Relaxed structures from a DFT study of P on Ge's site at the perfect screw dislocation in Ge (Fd-3m)

They can include metastable forms and reference structures, such as a clean host or a free molecule. Learned potentials proposed many of the starting structures, and made any amorphous part.

The defect in the dipole's cell (Ge575P, charge +1), relaxed in r2SCAN:
576
Lattice="21.2816 -19.7002 2.0054 20.7081 19.7002 -2.014 0 0 16.0607" pbc="T T T"
Ge 30.18 10.251 -1.003
Ge 27.842 9.481 -0.773
Ge 13.868 6.903 -0.659
Ge 13.867 9.362 -0.723
Ge 25.522 6.196 -0.561
Ge 16.186 10.207 -0.581
Ge 23.175 10.287 -0.566
Ge 25.487 13.591 -0.606
Ge 18.554 6.139 -0.487
Ge 20.868 6.983 -0.477
Ge 20.857 9.443 -0.521
Ge 16.186 12.667 -0.548
Ge 23.166 12.748 -0.514
Ge 18.501 13.508 -0.471
Ge 18.588 3.681 -0.342
Ge 18.476 15.967 -0.334
Ge 20.782 16.822 -0.312
Ge 20.718 19.278 -0.055
Ge 14.192 -0.476 0.049
Ge 16.451 0.372 -0.033
Ge 40.811 0.402 0.003
Ge 5.838 0.47 0.085
Ge 30.069 0.55 0.289
Ge 25.753 -3.661 0.411
Ge 14.117 -2.94 0.373
Ge 5.716 2.918 0.373
Ge 36.071 3.622 0.398
Ge 33.757 2.756 0.523
Ge 28.071 -2.814 0.558
Ge 8.048 3.669 0.629
Ge 11.828 -6.297 0.747
Ge 11.838 -3.877 0.667
Ge 8.048 6.149 0.732
Ge 30.463 -6.97 0.871
Ge 31.35 6.97 0.878
Ge 10.354 9.419 1.014
Ge 31.365 9.431 0.955
Ge 9.474 -6.988 1.084
Ge 10.362 6.952 1.092
Ge 32.777 -6.167 1.23
Ge 28.996 6.279 1.215
Ge 12.692 10.193 1.239
Ge 32.775 -3.688 1.333
Ge 28.987 3.86 1.294
Ge 26.678 10.29 1.286
Ge 26.674 12.758 1.347
Ge 7.064 -2.776 1.439
Ge 12.755 2.797 1.404
Ge 15.052 6.106 1.398
Ge 17.361 9.402 1.443
Ge 24.35 9.472 1.424
Ge 15.012 13.484 1.448
Ge 15.073 3.643 1.549
Ge 22.042 6.169 1.538
Ge 17.371 6.943 1.493
Ge 24.357 7.013 1.458
Ge 19.678 10.244 1.485
Ge 19.668 12.702 1.531
Ge 21.982 13.546 1.519
Ge 4.749 -3.641 1.562
Ge 35.108 -2.939 1.589
Ge 26.708 2.922 1.589
Ge 10.755 -0.569 1.673
Ge 19.762 2.858 1.702
Ge 22.068 3.709 1.678
Ge 21.949 16.004 1.664
Ge 34.983 -0.49 1.877
Ge 26.634 0.458 1.913
Ge 17.544 -0.459 2.039
Ge 24.376 -0.395 1.995
Ge 2.289 0.445 1.991
Ge 12.972 0.369 1.963
Ge 19.843 0.404 1.982
Ge 37.302 0.372 1.985
Ge 6.975 -0.342 2.115
Ge 20.039 -16.843 2.273
Ge 22.344 -15.988 2.295
Ge 22.238 -3.695 2.303
Ge 17.598 -2.919 2.282
Ge 24.543 -2.841 2.347
Ge 22.325 -13.53 2.427
Ge 19.958 -7.001 2.439
Ge 22.27 -6.153 2.446
Ge 15.289 -3.756 2.384
Ge 37.253 2.821 2.354
Ge 4.546 3.737 2.387
Ge 17.653 -12.768 2.473
Ge 24.638 -12.687 2.508
Ge 17.649 -10.308 2.527
Ge 24.639 -10.227 2.537
Ge 19.961 -9.458 2.491
Ge 15.302 -6.212 2.523
Ge 15.333 -13.611 2.567
Ge 26.957 -6.92 2.619
Ge 10.625 -2.894 2.613
Ge 12.995 -9.497 2.74
Ge 26.952 -9.378 2.685
Ge 12.989 -7.047 2.742
Ge 29.311 -3.652 2.694
Ge 32.547 3.639 2.661
Ge 29.295 -6.125 2.815
Ge 9.203 3.006 2.763
Ge 32.542 6.109 2.804
Ge 30.098 0.595 2.93
Ge 9.104 0.596 3.047
Ge 30.175 10.266 3.018
Ge 33.98 -7.053 3.236
Ge 8.299 -6.131 3.163
Ge 30.195 3.004 3.215
Ge 11.551 6.113 3.17
Ge 8.316 -3.656 3.282
Ge 11.554 3.642 3.315
Ge 27.844 7.02 3.287
Ge 13.863 9.398 3.299
Ge 27.844 9.48 3.274
Ge 31.622 -2.891 3.362
Ge 13.874 6.932 3.363
Ge 16.189 10.215 3.434
Ge 23.172 10.278 3.447
Ge 25.483 13.578 3.396
Ge 18.547 6.131 3.525
Ge 25.522 6.202 3.463
Ge 20.863 6.977 3.534
Ge 20.854 9.436 3.49
Ge 16.18 12.673 3.467
Ge 23.165 12.738 3.497
Ge 18.495 13.516 3.546
Ge 36.281 -3.757 3.593
Ge 3.544 -2.837 3.631
Ge 16.265 2.817 3.617
Ge 25.541 3.744 3.591
Ge 38.589 -2.912 3.696
Ge 23.236 2.894 3.709
Ge 18.576 3.671 3.669
Ge 18.47 15.976 3.685
Ge 20.775 16.826 3.708
Ge 38.535 -0.453 3.937
Ge 27.969 -0.341 3.865
Ge 3.379 -0.392 3.984
Ge 21.005 -0.419 4.022
Ge 16.31 0.371 3.987
Ge 23.288 0.44 3.991
Ge 33.966 0.37 4.013
Ge 40.837 0.401 3.99
Ge 20.694 19.28 3.988
Ge 13.99 -0.49 4.099
Ge 5.638 0.457 4.066
Ge 23.519 -16.798 4.28
Ge 18.859 -16.032 4.316
Ge 18.77 -3.741 4.311
Ge 21.07 -2.874 4.277
Ge 31.75 -0.568 4.304
Ge 21.146 -12.729 4.441
Ge 18.793 -6.207 4.445
Ge 25.744 -3.638 4.421
Ge 14.112 -2.938 4.387
Ge 5.716 2.92 4.39
Ge 36.064 3.641 4.427
Ge 18.829 -13.573 4.457
Ge 25.814 -13.508 4.514
Ge 21.16 -10.274 4.499
Ge 23.466 -9.411 4.525
Ge 16.475 -7.029 4.521
Ge 23.456 -6.949 4.478
Ge 28.06 -2.776 4.54
Ge 14.163 -12.789 4.623
Ge 16.497 -9.486 4.555
Ge 25.776 -6.105 4.578
Ge 11.779 -3.688 4.644
Ge 33.745 2.797 4.573
Ge 28.131 -12.688 4.695
Ge 14.175 -10.334 4.7
Ge 28.116 -10.231 4.715
Ge 11.78 -6.167 4.748
Ge 7.994 3.857 4.685
Ge 8.004 6.277 4.762
Ge 30.466 -6.985 4.893
Ge 31.355 6.95 4.882
Ge 30.449 -9.446 4.971
Ge 10.363 9.428 5.028
Ge 31.355 9.416 4.961
Ge 9.466 -6.968 5.111
Ge 10.358 6.967 5.1
Ge 32.822 -6.296 5.23
Ge 29.04 6.15 5.244
Ge 32.832 -3.876 5.307
Ge 29.043 3.67 5.348
Ge 12.692 10.211 5.283
Ge 26.659 10.316 5.3
Ge 7.074 -2.818 5.419
Ge 15.051 6.09 5.411
Ge 24.344 9.473 5.441
Ge 26.657 12.772 5.367
Ge 12.765 2.76 5.452
Ge 17.371 6.937 5.509
Ge 24.348 7.013 5.475
Ge 17.362 9.399 5.456
Ge 19.682 10.242 5.498
Ge 19.673 12.703 5.541
Ge 15.015 13.485 5.472
Ge 21.99 13.55 5.531
Ge 4.755 -3.661 5.563
Ge 35.112 -2.936 5.603
Ge 26.71 2.921 5.605
Ge 15.082 3.622 5.569
Ge 22.033 6.173 5.552
Ge 9.073 0.549 5.688
Ge 19.754 2.861 5.713
Ge 22.059 3.715 5.689
Ge 21.96 16.011 5.674
Ge 35.188 -0.471 5.926
Ge 26.833 0.472 5.894
Ge 17.536 -0.455 6
Ge 6.858 -0.39 5.979
Ge 24.514 -0.387 6.004
Ge 19.818 0.405 5.97
Ge 37.448 0.383 6.008
Ge 12.855 0.325 6.128
Ge 2.286 0.436 6.054
Ge 20.046 -16.843 6.282
Ge 22.346 -15.984 6.318
Ge 22.247 -3.679 6.322
Ge 17.585 -2.91 6.282
Ge 22.333 -13.511 6.437
Ge 15.281 -3.759 6.401
Ge 24.561 -2.835 6.373
Ge 37.283 2.832 6.36
Ge 4.544 3.736 6.4
Ge 17.647 -12.765 6.487
Ge 24.653 -12.7 6.522
Ge 24.615 -10.247 6.545
Ge 19.979 -9.469 6.524
Ge 19.973 -6.993 6.48
Ge 15.296 -6.216 6.529
Ge 22.28 -6.139 6.459
Ge 15.328 -13.601 6.596
Ge 17.646 -10.311 6.567
Ge 26.949 -6.949 6.626
Ge 9.204 2.872 6.63
Ge 12.977 -9.496 6.719
Ge 26.946 -9.413 6.706
Ge 12.976 -7.036 6.705
Ge 29.27 -3.661 6.677
Ge 32.505 3.635 6.71
Ge 29.274 -6.132 6.823
Ge 10.626 -3.021 6.777
Ge 32.518 6.11 6.83
Ge 31.719 -0.615 6.945
Ge 30.173 10.252 7.027
Ge 10.726 -0.612 7.062
Ge 8.277 -6.126 7.189
Ge 31.622 -3.025 7.23
Ge 11.531 6.108 7.178
Ge 33.976 -7.031 7.302
Ge 8.276 -3.657 7.331
Ge 11.514 3.634 7.298
Ge 27.834 7.03 7.251
Ge 13.872 9.362 7.307
Ge 27.838 9.481 7.257
Ge 30.194 2.872 7.379
Ge 13.869 6.903 7.371
Ge 16.189 10.207 7.448
Ge 25.486 13.592 7.424
Ge 18.554 6.14 7.543
Ge 25.521 6.196 7.47
Ge 20.857 9.444 7.509
Ge 23.175 10.287 7.465
Ge 16.187 12.668 7.482
Ge 23.166 12.749 7.517
Ge 36.278 -3.758 7.605
Ge 3.565 -2.84 7.636
Ge 16.283 2.826 7.644
Ge 25.536 3.739 7.61
Ge 20.869 6.984 7.553
Ge 18.502 13.509 7.559
Ge 38.582 -2.91 7.721
Ge 23.228 2.895 7.714
Ge 18.588 3.682 7.689
Ge 18.477 15.968 7.695
Ge 20.782 16.823 7.717
Ge 33.849 0.322 7.878
Ge 38.53 -0.456 8.005
Ge 3.519 -0.39 8.006
Ge 20.981 -0.416 8.01
Ge 27.848 -0.393 8.03
Ge 16.449 0.379 7.997
Ge 23.283 0.438 7.956
Ge 40.812 0.404 8.033
Ge 20.717 19.279 7.974
Ge 14.191 -0.473 8.079
Ge 5.839 0.47 8.114
Ge 23.517 -16.804 8.301
Ge 18.887 -16.012 8.328
Ge 18.755 -3.716 8.313
Ge 21.062 -2.87 8.29
Ge 30.066 0.545 8.319
Ge 25.742 -3.672 8.441
Ge 14.114 -2.937 8.404
Ge 5.718 2.918 8.404
Ge 36.073 3.622 8.43
Ge 18.827 -13.543 8.474
Ge 25.817 -13.507 8.545
Ge 21.153 -12.69 8.467
P 21.142 -10.262 8.506
Ge 23.433 -9.43 8.544
Ge 16.459 -7.026 8.535
Ge 23.427 -6.956 8.498
Ge 18.771 -6.176 8.453
Ge 14.143 -12.778 8.645
Ge 16.459 -9.484 8.57
Ge 25.767 -6.141 8.593
Ge 28.064 -2.825 8.587
Ge 33.757 2.756 8.553
Ge 14.136 -10.31 8.708
Ge 11.835 -3.875 8.698
Ge 8.05 3.668 8.659
Ge 28.128 -12.667 8.762
Ge 28.126 -10.215 8.756
Ge 11.824 -6.295 8.777
Ge 8.049 6.147 8.763
Ge 30.463 -6.971 8.902
Ge 31.348 6.97 8.909
Ge 30.463 -9.437 8.983
Ge 10.359 9.419 9.042
Ge 31.357 9.431 8.984
Ge 9.471 -6.987 9.115
Ge 10.363 6.952 9.121
Ge 28.995 6.278 9.246
Ge 32.777 -6.168 9.26
Ge 28.986 3.858 9.325
Ge 12.697 10.193 9.268
Ge 26.677 10.291 9.317
Ge 32.775 -3.689 9.363
Ge 12.755 2.799 9.435
Ge 15.052 6.107 9.429
Ge 26.673 12.76 9.378
Ge 7.064 -2.775 9.469
Ge 17.372 6.943 9.523
Ge 24.357 7.013 9.488
Ge 17.362 9.403 9.473
Ge 24.35 9.473 9.455
Ge 19.68 10.245 9.516
Ge 15.013 13.483 9.478
Ge 21.982 13.547 9.549
Ge 4.749 -3.64 9.592
Ge 35.108 -2.939 9.62
Ge 26.707 2.921 9.619
Ge 15.073 3.645 9.581
Ge 22.042 6.17 9.569
Ge 19.668 12.703 9.561
Ge 10.755 -0.568 9.704
Ge 19.762 2.86 9.733
Ge 22.068 3.71 9.709
Ge 21.949 16.005 9.694
Ge 34.983 -0.49 9.908
Ge 26.634 0.457 9.944
Ge 24.376 -0.395 10.025
Ge 2.288 0.448 10.012
Ge 12.972 0.37 9.994
Ge 19.843 0.405 10.014
Ge 37.302 0.373 10.016
Ge 17.542 -0.452 10.067
Ge 6.975 -0.341 10.145
Ge 20.037 -16.84 10.307
Ge 22.337 -15.973 10.313
Ge 22.238 -3.687 10.334
Ge 17.594 -2.91 10.309
Ge 19.968 -6.992 10.447
Ge 15.286 -3.753 10.413
Ge 24.544 -2.841 10.379
Ge 37.253 2.821 10.387
Ge 4.546 3.738 10.417
Ge 22.327 -13.504 10.476
Ge 17.648 -12.774 10.514
Ge 24.647 -12.693 10.543
Ge 17.65 -10.317 10.536
Ge 19.983 -9.465 10.491
Ge 22.275 -6.144 10.487
Ge 15.326 -13.612 10.599
Ge 24.615 -10.239 10.584
Ge 15.297 -6.209 10.554
Ge 10.625 -2.893 10.644
Ge 26.939 -9.378 10.705
Ge 26.954 -6.922 10.652
Ge 29.308 -3.654 10.724
Ge 32.547 3.639 10.691
Ge 12.983 -9.496 10.768
Ge 12.985 -7.046 10.772
Ge 29.294 -6.127 10.844
Ge 9.203 3.006 10.794
Ge 32.542 6.108 10.834
Ge 30.097 0.594 10.96
Ge 30.175 10.266 11.049
Ge 9.104 0.596 11.078
Ge 8.298 -6.13 11.194
Ge 30.195 3.004 11.245
Ge 11.551 6.114 11.201
Ge 33.981 -7.054 11.266
Ge 8.315 -3.655 11.313
Ge 11.554 3.643 11.345
Ge 27.844 7.02 11.318
Ge 13.864 9.398 11.33
Ge 27.844 9.48 11.304
Ge 31.62 -2.893 11.391
Ge 13.874 6.932 11.394
Ge 25.482 13.581 11.426
Ge 25.522 6.202 11.493
Ge 20.854 9.437 11.521
Ge 16.19 10.215 11.464
Ge 23.172 10.279 11.478
Ge 16.181 12.673 11.498
Ge 23.164 12.739 11.528
Ge 36.281 -3.759 11.623
Ge 16.265 2.818 11.648
Ge 25.541 3.744 11.622
Ge 18.547 6.132 11.556
Ge 20.863 6.977 11.564
Ge 18.495 13.516 11.577
Ge 38.589 -2.913 11.726
Ge 3.542 -2.832 11.659
Ge 23.236 2.894 11.739
Ge 18.576 3.672 11.7
Ge 18.47 15.976 11.716
Ge 20.775 16.826 11.739
Ge 27.969 -0.341 11.896
Ge 38.534 -0.455 11.967
Ge 3.377 -0.386 12.011
Ge 16.31 0.371 12.019
Ge 23.288 0.439 12.022
Ge 33.965 0.369 12.044
Ge 40.835 0.4 12.02
Ge 20.694 19.279 12.019
Ge 13.991 -0.489 12.129
Ge 21.005 -0.419 12.053
Ge 5.638 0.458 12.096
Ge 23.518 -16.794 12.3
Ge 18.77 -3.742 12.325
Ge 21.071 -2.875 12.311
Ge 31.749 -0.569 12.334
Ge 18.859 -16.032 12.351
Ge 14.112 -2.938 12.419
Ge 5.714 2.92 12.421
Ge 18.829 -13.573 12.497
Ge 21.145 -12.729 12.493
Ge 21.16 -10.273 12.519
Ge 16.475 -7.03 12.545
Ge 23.457 -6.95 12.518
Ge 18.793 -6.207 12.467
Ge 25.744 -3.638 12.454
Ge 36.065 3.642 12.46
Ge 25.814 -13.507 12.557
Ge 16.496 -9.487 12.577
Ge 23.466 -9.411 12.577
Ge 25.776 -6.105 12.613
Ge 28.061 -2.776 12.572
Ge 33.746 2.797 12.603
Ge 14.163 -12.79 12.657
Ge 28.133 -12.688 12.725
Ge 14.174 -10.335 12.715
Ge 28.119 -10.231 12.736
Ge 11.779 -3.687 12.674
Ge 7.992 3.859 12.715
Ge 11.78 -6.166 12.78
Ge 8.004 6.279 12.794
Ge 30.465 -6.986 12.923
Ge 31.356 6.95 12.913
Ge 30.452 -9.446 12.992
Ge 31.361 9.417 12.989
Ge 9.466 -6.967 13.141
Ge 10.358 6.968 13.13
Ge 10.361 9.429 13.056
Ge 32.821 -6.298 13.259
Ge 32.83 -3.878 13.337
Ge 29.041 6.15 13.274
Ge 12.691 10.212 13.312
Ge 26.66 10.316 13.331
Ge 29.044 3.671 13.379
Ge 15.051 6.09 13.442
Ge 26.657 12.773 13.397
Ge 7.074 -2.817 13.45
Ge 12.765 2.76 13.483
Ge 17.37 6.937 13.54
Ge 24.348 7.013 13.505
Ge 17.361 9.4 13.488
Ge 24.345 9.473 13.472
Ge 19.681 10.242 13.53
Ge 15.015 13.484 13.502
Ge 4.754 -3.657 13.593
Ge 35.11 -2.941 13.632
Ge 26.71 2.922 13.635
Ge 15.082 3.622 13.601
Ge 22.033 6.173 13.583
Ge 19.672 12.703 13.572
Ge 21.989 13.55 13.562
Ge 9.072 0.55 13.719
Ge 19.754 2.859 13.743
Ge 22.059 3.714 13.72
Ge 21.96 16.011 13.705
Ge 26.834 0.474 13.925
Ge 17.539 -0.463 14.028
Ge 35.184 -0.478 13.956
Ge 6.856 -0.389 14.009
Ge 24.515 -0.387 14.034
Ge 19.819 0.404 14.001
Ge 37.442 0.373 14.038
Ge 2.286 0.435 14.085
Ge 12.855 0.325 14.159
Ge 20.046 -16.847 14.316
Ge 22.351 -15.996 14.338
Ge 17.59 -2.921 14.31
Ge 15.284 -3.762 14.43
Ge 22.249 -3.685 14.354
Ge 24.561 -2.833 14.406
Ge 37.276 2.817 14.391
Ge 4.542 3.738 14.43
Ge 22.331 -13.538 14.484
Ge 17.654 -12.758 14.528
Ge 19.965 -9.451 14.525
Ge 19.964 -6.994 14.49
Ge 22.278 -6.145 14.5
Ge 15.336 -13.598 14.628
Ge 24.644 -12.693 14.557
Ge 17.652 -10.299 14.576
Ge 24.639 -10.236 14.595
Ge 15.301 -6.219 14.56
Ge 12.987 -9.497 14.746
Ge 26.961 -9.415 14.725
Ge 12.979 -7.038 14.734
Ge 26.952 -6.95 14.66
Ge 29.271 -3.66 14.709
Ge 9.202 2.874 14.66
Ge 32.507 3.637 14.74
Ge 10.627 -3.021 14.808
Ge 29.275 -6.131 14.853
Ge 32.522 6.112 14.86
Ge 31.718 -0.615 14.975
Ge 10.726 -0.612 15.092
Ge 8.278 -6.126 15.22
Ge 11.53 6.109 15.208
Ge 33.975 -7.031 15.333
Ge 31.623 -3.025 15.259
Ge 11.513 3.635 15.329
Ge 27.835 7.03 15.281
Ge 8.276 -3.657 15.362
Ge 30.197 2.876 15.409
Ge 36.278 -3.759 15.635
Ge 25.536 3.739 15.64
Ge 3.565 -2.839 15.668
Ge 16.285 2.821 15.674
Ge 23.229 2.894 15.745
Ge 38.582 -2.911 15.752
Ge 33.848 0.321 15.907
Ge 38.53 -0.458 16.035
Ge 3.518 -0.389 16.039
Ge 20.982 -0.42 16.04
Ge 23.283 0.437 15.986
Ge 27.852 -0.386 16.06
Ge 23.517 -16.808 16.331
Ge 18.758 -3.727 16.345
Ge 21.063 -2.874 16.32
Ge 18.871 -16.025 16.358
Ge 18.839 -13.568 16.503
Ge 21.151 -12.722 16.493
Ge 21.148 -10.265 16.537
Ge 23.455 -6.959 16.529
Ge 18.78 -6.187 16.484
Ge 25.814 -13.505 16.575
Ge 16.473 -9.488 16.599
Ge 23.461 -9.417 16.579
Ge 16.466 -7.03 16.565
Ge 25.774 -6.122 16.624
Ge 14.147 -12.776 16.675
Ge 14.148 -10.308 16.737
Ge 28.126 -12.666 16.793
Ge 28.128 -10.212 16.787
Ge 30.464 -9.437 17.013
